Relaxed structures from a DFT study of interstitial Li in Si (Fd-3m)

They can include metastable forms and reference structures, such as a clean host or a free molecule. Learned potentials proposed many of the starting structures, and made any amorphous part.

A periodic cell (LiSi256, charge +1), relaxed in HSE06:
257
Lattice="-10.8781 10.8781 10.8781 10.8781 -10.8781 10.8781 10.8781 10.8781 -10.8781" pbc="T T T"
Si 8.152 10.885 -8.151
Si 10.83 8.111 -8.111
Si 9.478 6.76 -6.759
Si 10.884 5.426 -5.426
Si 8.145 8.165 -5.426
Si 5.436 10.879 -5.438
Si 9.514 4.072 -4.072
Si 14.955 4.079 -4.079
Si 6.791 6.795 -4.072
Si 12.236 6.799 -4.073
Si 4.078 9.518 -4.079
Si 9.518 9.517 -4.073
Si 6.798 12.236 -4.079
Si 5.442 2.723 -2.723
Si 10.879 2.716 -2.716
Si 16.314 2.719 -2.719
Si 2.72 5.441 -2.72
Si 8.158 5.439 -2.717
Si 13.598 5.438 -2.717
Si 5.435 8.16 -2.716
Si 10.877 8.159 -2.715
Si 2.718 10.878 -2.719
Si 8.157 10.879 -2.717
Si 5.438 13.595 -2.719
Si 4.083 1.364 -1.363
Si 9.519 1.358 -1.358
Si 14.954 1.36 -1.36
Si 1.358 4.085 -1.36
Si 6.798 4.08 -1.358
Si 12.237 4.079 -1.359
Si 4.077 6.8 -1.358
Si 9.517 6.798 -1.357
Si 1.359 9.518 -1.36
Si 6.798 9.518 -1.359
Si 4.079 12.235 -1.36
Si 1.36 14.952 -1.36
Si 5.445 0.007 -0.007
Si 10.879 0 0.001
Si 16.312 0 0
Si 2.726 2.726 -0.007
Si 8.16 2.72 -0.001
Si 13.596 2.72 0.001
Si -0.001 5.444 0
Si 5.439 5.441 -0.001
Si 10.878 5.439 0.001
Si 2.719 8.16 0.001
Si 8.158 8.159 0.001
Si 0 10.877 0.001
Si 5.439 10.878 0.001
Si 2.719 13.593 0
Li 1.359 -1.36 1.36
Si 4.099 -1.36 1.36
Si 9.521 -1.36 1.36
Si 14.954 -1.36 1.36
Si 20.376 -1.36 1.36
Si 1.359 1.38 1.36
Si 6.804 1.36 1.361
Si 12.237 1.36 1.36
Si 17.671 1.36 1.359
Si -1.361 4.085 1.359
Si 4.079 4.085 1.361
Si 9.519 4.079 1.361
Si 14.956 4.079 1.359
Si 1.359 6.802 1.36
Si 6.798 6.8 1.361
Si 12.237 6.799 1.36
Si -1.361 9.518 1.36
Si 4.079 9.518 1.36
Si 9.517 9.518 1.36
Si 1.359 12.235 1.36
Si 6.798 12.237 1.359
Si -1.361 14.952 1.361
Si 4.079 14.952 1.359
Si 1.359 17.657 1.36
Si 5.445 -2.727 2.727
Si 10.879 -2.719 2.72
Si 16.312 -2.72 2.72
Si 8.163 0 2.72
Si 13.596 0 2.72
Si -0.008 2.726 2.727
Si 5.451 2.733 2.714
Si 10.878 2.72 2.719
Si 16.314 2.721 2.721
Si -2.721 5.441 2.721
Si 2.719 5.444 2.72
Si 8.161 5.442 2.718
Si 13.597 5.439 2.719
Si 0 8.16 2.72
Si 5.439 8.159 2.719
Si 10.878 8.159 2.718
Si -2.72 10.878 2.719
Si 2.719 10.877 2.72
Si 8.158 10.878 2.719
Si -0.001 13.593 2.72
Si 5.439 13.595 2.721
Si 2.726 16.311 2.727
Si 2.766 0.047 2.767
Si 4.083 -4.083 4.084
Si 9.519 -4.078 4.078
Si 14.954 -4.08 4.08
Si 1.359 -1.36 4.1
Si 6.804 -1.358 4.08
Si 12.237 -1.36 4.08
Si 17.671 -1.361 4.08
Si -1.364 1.364 4.084
Si 4.118 1.399 4.119
Si 9.52 1.36 4.08
Si 14.956 1.358 4.078
Si 1.36 4.085 4.08
Si 6.805 4.086 4.083
Si 12.238 4.079 4.079
Si -1.359 6.8 4.078
Si 4.079 6.801 4.08
Si 9.519 6.8 4.079
Si -4.08 9.518 4.079
Si 1.359 9.518 4.08
Si 6.798 9.519 4.079
Si -1.361 12.235 4.08
Si 4.077 12.237 4.078
Si 1.358 14.952 4.08
Si 5.442 -5.443 5.443
Si 10.879 -5.436 5.436
Si 16.314 -5.439 5.439
Si 2.726 -2.727 5.446
Si 8.16 -2.721 5.44
Si 13.596 -2.719 5.44
Si -0.008 0.007 5.446
Si 10.878 0 5.44
Si -2.724 2.723 5.443
Si 8.16 2.719 5.439
Si 13.596 2.716 5.436
Si -0.002 5.441 5.44
Si 5.438 5.441 5.439
Si 10.876 5.438 5.437
Si -2.717 8.16 5.436
Si 2.718 8.159 5.44
Si 8.157 8.157 5.437
Si -5.439 10.879 5.437
Si 0 10.878 5.44
Si 5.435 10.877 5.436
Si -2.72 13.595 5.439
Si 2.72 13.595 5.44
Si 5.451 -0.006 5.452
Si 2.713 2.733 5.452
Si 9.514 -6.792 6.792
Si 14.955 -6.799 6.799
Si 6.798 -4.078 6.799
Si 12.237 -4.078 6.799
Si 4.079 -1.358 6.805
Si 9.519 -1.359 6.799
Si 1.36 1.36 6.805
Si 6.805 1.363 6.806
Si 12.238 1.359 6.799
Si -1.359 4.08 6.799
Si 4.082 4.086 6.806
Si 9.519 4.079 6.799
Si 14.96 4.072 6.792
Si -4.073 6.795 6.792
Si 1.36 6.8 6.799
Si 6.798 6.8 6.799
Si 12.239 6.799 6.793
Si -1.359 9.518 6.799
Si 4.078 9.519 6.799
Si 9.518 9.52 6.793
Si -4.08 12.236 6.799
Si 1.358 12.237 6.799
Si 6.791 12.241 6.792
Si 10.884 -8.146 8.146
Si 13.591 5.426 8.146
Si -5.427 8.165 8.146
Si 8.145 10.872 8.146
Si 8.158 -5.437 8.159
Si 5.439 -2.721 8.161
Si 10.878 -2.719 8.159
Si 2.719 0 8.163
Si 8.161 -0.002 8.162
Si -0.002 2.72 8.161
Si 5.438 2.719 8.161
Si 10.876 2.717 8.158
Si -2.718 5.439 8.159
Si 2.717 5.442 8.162
Si 8.154 5.435 8.155
Si 0 8.159 8.159
Si 5.436 8.157 8.158
Si 10.87 8.151 8.153
Si -8.152 10.885 8.153
Si -2.718 10.879 8.158
Si 2.718 10.878 8.159
Si 9.478 -9.479 9.479
Si 6.791 -6.792 9.515
Si 4.077 -4.078 9.52
Si 9.517 -4.077 9.518
Si 1.359 -1.36 9.522
Si 6.798 -1.359 9.52
Si -1.359 1.358 9.52
Si 4.079 1.36 9.521
Si 9.519 1.359 9.52
Si -4.073 4.072 9.515
Si 1.36 4.079 9.52
Si 6.798 4.079 9.52
Si -6.76 6.759 9.479
Si -1.358 6.798 9.518
Si 4.078 6.8 9.52
Si 9.514 6.795 9.515
Si -4.074 9.517 9.519
Si 1.359 9.518 9.518
Si 6.793 9.52 9.519
Si 10.83 -10.831 10.831
Si -8.112 8.111 10.831
Si 8.145 -8.146 10.885
Si 5.435 -5.436 10.88
Si 2.719 -2.719 10.88
Si 8.158 -2.719 10.879
Si 0 0 10.88
Si 5.439 0 10.879
Si -2.717 2.716 10.88
Si 2.719 2.72 10.879
Si 8.157 2.717 10.877
Si -5.427 5.426 10.885
Si 0 5.439 10.879
Si 5.436 5.438 10.877
Si 10.87 5.433 10.871
Si -2.716 8.159 10.878
Si 2.717 8.159 10.879
Si 8.152 8.151 10.871
Si 6.798 -4.078 12.238
Si 4.079 -1.36 12.238
Si 1.359 1.36 12.238
Si 6.798 1.359 12.239
Si -1.359 4.079 12.238
Si 4.078 4.079 12.239
Si -4.074 6.799 12.237
Si 1.359 6.799 12.238
Si 6.793 6.799 12.239
Si 5.439 -2.719 13.597
Si 2.719 0 13.597
Si 0 2.72 13.597
Si 5.435 2.716 13.597
Si -2.718 5.438 13.599
Si 2.718 5.439 13.598
Si 8.145 5.426 13.592
Si 6.798 -6.799 14.956
Si 4.079 -4.08 14.955
Si 1.359 -1.36 14.955
Si -1.361 1.36 14.955
Si 4.077 1.358 14.957
Si -4.08 4.079 14.956
Si 1.358 4.079 14.957
Si 6.791 4.072 14.961
Si 5.438 -5.439 16.315
Si 2.719 -2.72 16.313
Si -0.001 0 16.313
Si -2.72 2.719 16.315
Si 2.72 2.72 16.315
Si 4.079 -1.361 17.672
Si 1.358 1.36 17.672
Si 1.359 -1.36 20.377

A periodic cell (LiSi256, charge +1), relaxed in DD-r2SCAN (8.5% exact exchange):
257
Lattice="-10.8755 10.8755 10.8755 10.8755 -10.8755 10.8755 10.8755 10.8755 -10.8755" pbc="T T T"
Si 10.827 8.109 -8.109
Si 8.149 10.883 -8.149
Si 9.477 6.759 -6.759
Si 10.88 5.425 -5.425
Si 8.143 8.162 -5.425
Si 5.435 10.877 -5.437
Si 9.512 4.071 -4.071
Si 14.952 4.078 -4.078
Si 6.789 6.794 -4.071
Si 12.233 6.797 -4.073
Si 4.077 9.515 -4.078
Si 9.515 9.515 -4.073
Si 6.796 12.233 -4.078
Si 5.441 2.722 -2.722
Si 10.876 2.716 -2.716
Si 16.31 2.719 -2.719
Si 2.719 5.44 -2.72
Si 8.156 5.438 -2.716
Si 13.595 5.437 -2.716
Si 5.434 8.158 -2.716
Si 10.875 8.156 -2.714
Si 2.718 10.875 -2.719
Si 8.155 10.876 -2.717
Si 5.437 13.592 -2.719
Si 4.081 1.363 -1.363
Si 9.516 1.358 -1.358
Si 14.951 1.36 -1.36
Si 6.797 4.078 -1.358
Si 12.234 4.078 -1.358
Si 4.076 6.798 -1.358
Si 9.515 6.796 -1.357
Si 1.359 9.516 -1.36
Si 6.796 9.515 -1.358
Si 4.078 12.232 -1.36
Si 1.36 14.948 -1.36
Si 5.444 0.007 -0.007
Si 10.876 0 0
Si 16.308 0 0
Si 2.725 2.725 -0.007
Si 8.158 2.72 -0.001
Si 13.593 2.719 0.001
Si -0.001 5.442 0
Si 5.438 5.44 -0.001
Si 10.875 5.438 0.001
Si 2.718 8.158 0
Si 8.156 8.157 0.001
Si 0 10.874 0
Si 5.437 10.875 0.001
Si 2.718 13.59 0
Li 1.359 -1.36 1.36
Si 4.099 -1.359 1.36
Si 9.518 -1.36 1.36
Si 14.95 -1.36 1.36
Si 20.37 -1.36 1.36
Si 1.359 1.38 1.36
Si 6.802 1.36 1.361
Si 12.234 1.36 1.36
Si 17.666 1.36 1.358
Si 4.078 4.084 1.361
Si 9.516 4.078 1.36
Si 14.952 4.078 1.359
Si 1.359 6.8 1.36
Si 6.797 6.798 1.36
Si 12.234 6.797 1.36
Si -1.36 9.516 1.359
Si 4.078 9.516 1.36
Si 9.515 9.516 1.359
Si 1.359 12.232 1.36
Si 6.797 12.234 1.359
Si -1.361 14.948 1.361
Si 4.078 14.948 1.358
Si 1.359 17.652 1.36
Si 5.444 -2.726 2.726
Si 10.876 -2.719 2.719
Si 16.308 -2.719 2.719
Si 8.16 0 2.719
Si 13.592 0 2.719
Si -0.008 2.725 2.726
Si 5.45 2.732 2.713
Si 10.875 2.719 2.719
Si 16.31 2.72 2.72
Si -2.721 5.44 2.72
Si 2.718 5.442 2.719
Si 8.159 5.441 2.718
Si 13.593 5.438 2.718
Si 0 8.158 2.719
Si 5.437 8.157 2.719
Si 10.875 8.157 2.718
Si -2.72 10.875 2.719
Si 2.718 10.874 2.719
Si 8.156 10.875 2.718
Si -0.001 13.59 2.719
Si 5.438 13.592 2.72
Si 2.725 16.307 2.726
Si 2.765 0.047 2.766
Si 4.081 -4.082 4.082
Si 9.516 -4.077 4.077
Si 14.951 -4.079 4.079
Si 1.359 -1.36 4.1
Si 6.802 -1.358 4.079
Si 12.234 -1.36 4.079
Si 17.666 -1.361 4.079
Si -1.364 1.363 4.082
Si 4.116 1.398 4.117
Si 9.518 1.36 4.079
Si 14.952 1.358 4.077
Si 1.36 4.084 4.079
Si 6.804 4.085 4.082
Si 12.235 4.078 4.077
Si -1.358 6.798 4.077
Si 4.078 6.8 4.079
Si 9.517 6.799 4.077
Si -4.079 9.515 4.077
Si 1.359 9.516 4.079
Si 6.796 9.517 4.077
Si -1.361 12.232 4.079
Si 4.076 12.234 4.077
Si 1.357 14.948 4.079
Si 5.441 -5.441 5.441
Si 10.876 -5.435 5.435
Si 16.31 -5.438 5.438
Si 2.725 -2.726 5.444
Si 8.158 -2.72 5.439
Si 13.593 -2.719 5.438
Si -0.008 0.007 5.444
Si 10.875 -0.001 5.438
Si -2.723 2.722 5.441
Si 8.158 2.719 5.438
Si 13.592 2.716 5.435
Si -0.002 5.44 5.439
Si 5.437 5.44 5.438
Si 10.874 5.437 5.436
Si -2.716 8.158 5.435
Si 2.718 8.157 5.438
Si 8.155 8.155 5.436
Si -5.437 10.877 5.436
Si 0 10.875 5.438
Si 5.434 10.874 5.435
Si -2.719 13.592 5.438
Si 2.719 13.592 5.439
Si 5.45 -0.006 5.451
Si 2.712 2.732 5.451
Si 9.512 -6.79 6.79
Si 14.952 -6.797 6.797
Si 6.797 -4.077 6.797
Si 12.234 -4.078 6.797
Si 4.078 -1.358 6.803
Si 9.516 -1.359 6.797
Si 1.36 1.36 6.803
Si 6.804 1.363 6.804
Si 12.235 1.358 6.797
Si -1.359 4.078 6.798
Si 4.081 4.085 6.804
Si 9.517 4.078 6.797
Si 14.956 4.071 6.79
Si -4.072 6.794 6.79
Si 1.359 6.798 6.798
Si 6.796 6.799 6.797
Si 12.236 6.797 6.792
Si -1.359 9.515 6.797
Si 4.077 9.517 6.797
Si 9.515 9.517 6.792
Si -4.079 12.233 6.797
Si 1.358 12.234 6.798
Si 6.789 12.238 6.79
Si 10.88 -8.144 8.144
Si 13.588 5.425 8.144
Si -5.425 8.162 8.144
Si 8.143 10.87 8.144
Si 8.156 -5.436 8.157
Si 5.438 -2.72 8.159
Si 10.875 -2.719 8.157
Si 2.718 0 8.161
Si 8.159 -0.002 8.16
Si -0.002 2.72 8.159
Si 5.437 2.719 8.159
Si 10.874 2.717 8.156
Si -2.717 5.438 8.157
Si 2.717 5.441 8.16
Si 8.152 5.434 8.153
Si 10.867 8.149 8.15
Si 0 8.157 8.157
Si 5.435 8.155 8.156
Si -8.15 10.883 8.15
Si -2.717 10.877 8.156
Si 2.718 10.875 8.157
Si 9.477 -9.478 9.478
Si 6.789 -6.79 9.513
Si 12.233 -6.792 9.516
Si 4.076 -4.077 9.517
Si 9.515 -4.076 9.515
Si 1.359 -1.36 9.519
Si 6.797 -1.359 9.517
Si -1.359 1.358 9.517
Si 4.078 1.36 9.519
Si 9.517 1.358 9.518
Si -4.072 4.071 9.513
Si 1.359 4.078 9.517
Si 6.796 4.078 9.518
Si -6.76 6.759 9.478
Si -1.358 6.796 9.516
Si 4.077 6.799 9.518
Si 9.511 6.793 9.512
Si -4.073 9.515 9.516
Si 1.359 9.516 9.516
Si 6.791 9.517 9.516
Si 10.827 -10.828 10.828
Si -8.11 8.109 10.828
Si 8.143 -8.144 10.881
Si 5.434 -5.435 10.877
Si 2.718 -2.719 10.877
Si 8.156 -2.719 10.876
Si -0.001 0 10.877
Si 5.437 -0.001 10.876
Si -2.717 2.716 10.877
Si 2.718 2.719 10.876
Si 8.155 2.716 10.874
Si -5.426 5.425 10.881
Si 0 5.437 10.876
Si 5.435 5.436 10.874
Si 10.867 5.431 10.868
Si 8.149 8.149 10.868
Si -2.715 8.156 10.876
Si 2.717 8.157 10.876
Si 9.515 -6.792 12.234
Si 6.796 -4.078 12.234
Si 4.078 -1.36 12.235
Si 1.359 1.36 12.235
Si 6.796 1.358 12.236
Si -1.359 4.078 12.234
Si 4.077 4.078 12.236
Si -4.073 6.797 12.234
Si 1.359 6.797 12.235
Si 6.791 6.796 12.237
Si 5.437 -2.719 13.594
Si 2.718 0 13.593
Si 0 2.719 13.594
Si 5.434 2.716 13.593
Si -2.717 5.437 13.596
Si 2.718 5.437 13.594
Si 8.143 5.425 13.589
Si 6.796 -6.797 14.952
Si 4.078 -4.079 14.952
Si 1.359 -1.36 14.951
Si -1.361 1.36 14.952
Si 4.076 1.358 14.953
Si -4.079 4.078 14.952
Si 1.358 4.078 14.953
Si 6.789 4.071 14.957
Si 5.437 -5.438 16.311
Si 2.718 -2.719 16.309
Si -0.001 0 16.309
Si -2.72 2.719 16.311
Si 2.719 2.72 16.311
Si 4.078 -1.361 17.667
Si 1.357 1.36 17.667
Si 1.359 -1.359 20.371

A periodic cell (LiSi256, charge +1), relaxed in r2SCAN:
257
Lattice="-10.8885 10.8885 10.8885 10.8885 -10.8885 10.8885 10.8885 10.8885 -10.8885" pbc="T T T"
Si 8.159 10.896 -8.159
Si 10.84 8.118 -8.118
Si 9.488 6.766 -6.766
Si 10.893 5.431 -5.431
Si 8.152 8.172 -5.431
Si 5.441 10.89 -5.443
Si 9.523 4.076 -4.076
Si 14.969 4.083 -4.083
Si 6.797 6.802 -4.076
Si 12.247 6.805 -4.077
Si 4.081 9.527 -4.083
Si 9.526 9.526 -4.077
Si 6.804 12.248 -4.083
Si 5.447 2.726 -2.726
Si 10.889 2.719 -2.719
Si 16.33 2.722 -2.722
Si 2.723 5.446 -2.723
Si 8.166 5.444 -2.719
Si 13.611 5.443 -2.72
Si 5.44 8.168 -2.719
Si 10.888 8.166 -2.718
Si 2.721 10.888 -2.722
Si 8.164 10.889 -2.72
Si 5.443 13.608 -2.722
Si 4.086 1.365 -1.365
Si 9.528 1.359 -1.359
Si 14.969 1.362 -1.362
Si 6.805 4.083 -1.359
Si 12.248 4.083 -1.36
Si 4.081 6.806 -1.359
Si 9.526 6.805 -1.358
Si 1.36 9.527 -1.361
Si 6.804 9.527 -1.36
Si 4.083 12.247 -1.362
Si 1.362 14.966 -1.362
Si 5.45 0.007 -0.007
Si 10.889 0 0
Si 16.328 0 0
Si 2.729 2.729 -0.007
Si 8.168 2.723 -0.001
Si 13.609 2.722 0.001
Si -0.001 5.448 0
Si 5.445 5.446 -0.001
Si 10.888 5.444 0.001
Si 2.721 8.168 0
Si 8.165 8.167 0.001
Si 0 10.887 0
Si 5.444 10.888 0.001
Si 2.721 13.606 0
Li 1.36 -1.361 1.361
Si 4.103 -1.361 1.361
Si 9.529 -1.361 1.361
Si 14.968 -1.361 1.361
Si 20.394 -1.361 1.361
Si 1.36 1.382 1.361
Si 6.81 1.361 1.362
Si 12.249 1.361 1.361
Si 17.687 1.361 1.36
Si 4.083 4.089 1.362
Si 9.528 4.083 1.362
Si 14.97 4.083 1.361
Si 1.36 6.808 1.361
Si 6.805 6.806 1.362
Si 12.249 6.805 1.361
Si -1.362 9.527 1.361
Si 4.083 9.527 1.361
Si 9.526 9.527 1.361
Si 1.36 12.247 1.361
Si 6.805 12.248 1.361
Si -1.362 14.966 1.363
Si 4.083 14.966 1.36
Si 1.36 17.673 1.361
Si 5.45 -2.73 2.73
Si 10.889 -2.722 2.722
Si 16.328 -2.722 2.722
Si 8.17 0 2.722
Si 13.609 0 2.722
Si -0.008 2.729 2.73
Si 5.457 2.735 2.716
Si 10.888 2.722 2.722
Si 16.33 2.723 2.723
Si -2.724 5.446 2.723
Si 2.721 5.448 2.722
Si 8.169 5.447 2.721
Si 13.609 5.444 2.722
Si 0 8.168 2.722
Si 5.444 8.167 2.722
Si 10.888 8.167 2.721
Si -2.723 10.888 2.722
Si 2.721 10.887 2.722
Si 8.165 10.888 2.722
Si -0.001 13.606 2.722
Si 5.445 13.608 2.723
Si 2.729 16.326 2.73
Si 2.769 0.048 2.77
Si 4.086 -4.087 4.087
Si 9.528 -4.082 4.082
Si 14.968 -4.084 4.084
Si 1.36 -1.361 4.104
Si 6.81 -1.36 4.084
Si 12.249 -1.361 4.083
Si 17.687 -1.363 4.084
Si -1.366 1.365 4.087
Si 4.121 1.4 4.122
Si 9.529 1.362 4.084
Si 14.97 1.359 4.082
Si 1.362 4.089 4.084
Si 6.812 4.09 4.087
Si 12.249 4.083 4.082
Si -1.36 6.806 4.082
Si 4.083 6.808 4.084
Si 9.528 6.807 4.082
Si -4.084 9.527 4.082
Si 1.36 9.527 4.083
Si 6.804 9.528 4.082
Si -1.362 12.247 4.084
Si 4.081 12.248 4.082
Si 1.359 14.966 4.084
Si 5.447 -5.448 5.448
Si 10.889 -5.441 5.441
Si 16.33 -5.444 5.444
Si 8.168 -2.723 5.445
Si 13.609 -2.722 5.445
Si 10.888 -0.001 5.444
Si -2.726 2.725 5.448
Si 8.168 2.722 5.444
Si 13.608 2.719 5.441
Si -0.002 5.446 5.445
Si 5.443 5.447 5.444
Si 10.887 5.443 5.442
Si -2.72 8.168 5.441
Si 2.721 8.167 5.444
Si 8.165 8.165 5.442
Si -5.444 10.89 5.442
Si 0 10.888 5.444
Si 5.44 10.887 5.441
Si -2.723 13.608 5.444
Si 2.723 13.608 5.445
Si 2.729 -2.73 5.451
Si -0.008 0.007 5.451
Si 5.457 -0.006 5.458
Si 2.716 2.735 5.457
Si 9.523 -6.798 6.798
Si 14.969 -6.805 6.805
Si 6.805 -4.082 6.806
Si 12.248 -4.082 6.805
Si 4.083 -1.36 6.811
Si 9.528 -1.361 6.806
Si 1.362 1.361 6.811
Si 6.812 1.364 6.813
Si 12.249 1.36 6.805
Si -1.36 4.083 6.806
Si 4.086 4.09 6.813
Si 9.528 4.083 6.805
Si 14.974 4.076 6.798
Si -4.077 6.802 6.798
Si 1.361 6.806 6.806
Si 6.804 6.807 6.805
Si 12.25 6.805 6.8
Si -1.361 9.527 6.805
Si 4.081 9.528 6.805
Si 9.526 9.529 6.8
Si -4.084 12.248 6.805
Si 1.36 12.248 6.806
Si 6.797 12.253 6.798
Si 10.893 -8.153 8.153
Si 8.166 -5.442 8.167
Si 5.445 -2.723 8.169
Si 10.888 -2.722 8.166
Si 2.721 0 8.171
Si 8.169 -0.002 8.17
Si -0.002 2.723 8.169
Si 5.443 2.722 8.169
Si 10.887 2.72 8.165
Si -2.72 5.444 8.167
Si 2.72 5.447 8.17
Si 8.162 5.441 8.163
Si 13.604 5.431 8.153
Si -5.432 8.172 8.153
Si 0 8.167 8.166
Si 5.441 8.165 8.165
Si 10.88 8.159 8.16
Si -8.16 10.896 8.16
Si -2.721 10.889 8.165
Si 2.721 10.888 8.166
Si 8.152 10.883 8.153
Si 9.488 -9.489 9.489
Si 6.797 -6.798 9.524
Si 12.247 -6.8 9.527
Si 4.081 -4.082 9.529
Si 9.526 -4.081 9.527
Si 1.36 -1.361 9.53
Si 6.805 -1.361 9.529
Si -1.36 1.359 9.529
Si 4.083 1.362 9.53
Si 9.528 1.36 9.529
Si -4.077 4.076 9.524
Si 1.361 4.083 9.529
Si 6.804 4.083 9.529
Si -6.767 6.767 9.489
Si -1.359 6.804 9.527
Si 4.081 6.807 9.529
Si 9.523 6.801 9.524
Si -4.078 9.526 9.527
Si 1.36 9.527 9.527
Si 6.799 9.529 9.527
Si 10.84 -10.841 10.841
Si -8.119 8.118 10.841
Si 8.153 -8.153 10.894
Si 5.44 -5.441 10.89
Si 2.721 -2.722 10.89
Si 8.165 -2.722 10.889
Si 0 0 10.89
Si 5.444 -0.001 10.889
Si -2.72 2.719 10.89
Si 2.721 2.722 10.889
Si 8.165 2.72 10.887
Si -5.432 5.431 10.894
Si 0 5.444 10.889
Si 5.441 5.443 10.887
Si 10.88 5.438 10.881
Si -2.718 8.166 10.889
Si 2.72 8.167 10.889
Si 8.159 8.159 10.881
Si 9.526 -6.8 12.248
Si 6.804 -4.082 12.249
Si 4.083 -1.361 12.25
Si 1.36 1.361 12.25
Si -1.361 4.083 12.249
Si -4.078 6.805 12.248
Si 1.36 6.805 12.25
Si 6.804 1.36 12.25
Si 4.081 4.083 12.25
Si 6.799 6.805 12.251
Si 5.444 -2.722 13.61
Si 2.721 0 13.609
Si 0 2.722 13.61
Si 5.44 2.719 13.609
Si -2.721 5.443 13.612
Si 2.721 5.444 13.61
Si 8.152 5.431 13.605
Si 6.804 -6.805 14.97
Si 4.083 -4.084 14.969
Si 1.36 -1.361 14.969
Si -1.362 1.362 14.969
Si 4.081 1.359 14.971
Si -4.084 4.083 14.97
Si 1.36 4.083 14.971
Si 6.797 4.076 14.975
Si 5.443 -5.444 16.33
Si 2.721 -2.722 16.328
Si -0.001 0 16.328
Si -2.723 2.722 16.33
Si 2.723 2.723 16.33
Si 4.083 -1.363 17.688
Si 1.359 1.361 17.688
Si 1.36 -1.361 20.395
